Relaxed structures: In0.5Ga0.5P/In0.3125Al0.125Ga0.5625As0.625P0.375 on GaAs(001)

Each layer is strained to the substrate's lattice, and an alloy is one quasirandom cell.

Bulk In0.3125Al0.125Ga0.5625As0.625P0.375, strained in its (001) plane (2 Al, 10 As, 9 Ga, 5 In and 6 P atoms), relaxed in r2SCAN+rVV10:
32
Lattice="7.9917 0 0 0 7.9917 0 0 0 11.5326" pbc="T T T"
Ga 0.031 4.041 0.613
Al 3.965 4.039 0.594
Ga 0.064 7.954 0.655
In 3.932 7.966 0.662
As 5.986 4.042 1.976
As 6.102 7.959 2.048
P 1.884 0.059 2.141
As 2.002 3.933 2.077
Ga 1.945 1.953 3.545
In 6.026 2.008 3.588
In 1.962 6.025 3.643
In 6.031 5.998 3.698
As 3.881 1.885 5.034
P 3.98 6.104 5.141
As 0.098 1.996 5.159
P 0.021 5.993 5.252
Ga 0.03 4.028 6.54
In 3.98 4.012 6.524
Ga 0.056 7.955 6.583
Ga 3.934 7.962 6.57
As 1.904 4.013 8.042
As 6.1 4.014 8.02
P 1.996 7.963 7.976
As 5.992 7.973 7.956
Ga 1.968 1.943 9.316
Ga 6.032 1.984 9.354
Ga 1.971 6.037 9.399
Al 6.022 6.005 9.452
As 3.984 2.076 10.679
P 3.969 5.924 10.696
As 0.02 1.972 10.789
P 0.034 6.025 10.8

A superlattice of the two layers (3 Al, 15 As, 24 Ga, 21 In and 33 P atoms), relaxed in r2SCAN:
96
Lattice="7.9917 0 0 0 7.9917 0 0 0 34.2946" pbc="T T T"
Ga 0.007 4.034 0.698
Ga 3.978 4.032 0.659
Ga 3.991 7.947 0.677
In 7.977 7.97 0.716
P 2.004 4.008 1.971
P 5.976 4.065 1.991
P 5.865 7.906 2.118
P 2.112 7.99 2.073
In 2.047 2.039 3.533
In 5.948 2.032 3.514
Ga 5.944 5.946 3.457
In 2.033 5.963 3.546
P 7.856 5.989 4.842
P 7.989 1.992 4.975
P 4.122 5.884 4.972
P 4.004 2.111 5.11
Ga 4.042 4.04 6.447
In 7.951 4.033 6.435
In 7.941 7.945 6.436
In 4.037 7.954 6.439
P 2.107 4.108 7.793
P 5.887 4.001 7.914
P 1.996 7.88 7.906
P 5.987 0.006 8.027
Ga 2.042 5.957 9.248
In 2.04 2.032 9.258
Ga 5.952 2.036 9.273
Ga 5.96 5.967 9.258
P 0.001 5.89 10.489
P 7.882 2.109 10.603
P 4.006 5.992 10.624
P 4.11 1.996 10.74
Ga 7.948 4.041 11.937
In 7.955 7.957 11.948
Ga 4.041 4.034 11.988
Ga 4.044 7.95 12.004
P 1.979 4.003 13.176
P 2.09 0.003 13.302
P 6.018 4.115 13.344
P 5.915 7.869 13.449
In 1.994 2.049 14.756
In 5.999 2.026 14.787
In 1.996 5.952 14.758
Ga 5.999 5.959 14.845
P 4.06 5.881 16.21
P 0.013 2.003 16.314
P 3.984 2.109 16.274
P 7.936 5.988 16.254
Al 3.992 4.006 17.629
Ga 7.989 4.004 17.609
Ga 0.046 7.987 17.589
In 3.943 7.979 17.63
As 1.989 3.936 19.048
As 5.992 4.023 19.007
As 6.109 7.972 19.016
P 1.873 0.056 19.078
Ga 1.939 1.947 20.497
In 6.029 1.99 20.589
In 1.954 6.031 20.596
In 6.037 6.012 20.666
As 3.868 1.879 21.997
As 0.111 1.99 22.128
P 3.975 6.106 22.091
P 0.025 5.997 22.211
Ga 0.034 4.029 23.494
In 3.979 4.013 23.474
Ga 0.06 7.951 23.537
Ga 3.93 7.958 23.521
P 1.994 7.961 24.917
As 5.994 7.971 24.894
As 1.904 4.017 24.994
As 6.103 4.014 24.969
Ga 1.963 1.935 26.249
Ga 6.036 1.976 26.292
Ga 1.967 6.047 26.339
Al 6.029 6.012 26.391
As 3.982 2.062 27.594
P 3.969 5.942 27.613
As 0.023 1.958 27.729
P 0.039 6.041 27.744
Al 3.961 4.04 28.999
Ga 0.045 4.04 29.051
In 3.934 7.969 29.129
Ga 0.069 7.957 29.163
As 5.973 4.042 30.352
As 2.027 3.931 30.493
As 6.086 7.954 30.542
P 1.91 0.07 30.643
Ga 1.993 1.997 32.014
In 5.984 2.059 32.002
In 5.984 5.935 32.122
In 1.996 5.99 32.088
As 0.075 2.105 33.515
As 3.913 1.992 33.557
P 0.003 5.893 33.602
P 3.981 5.993 33.642
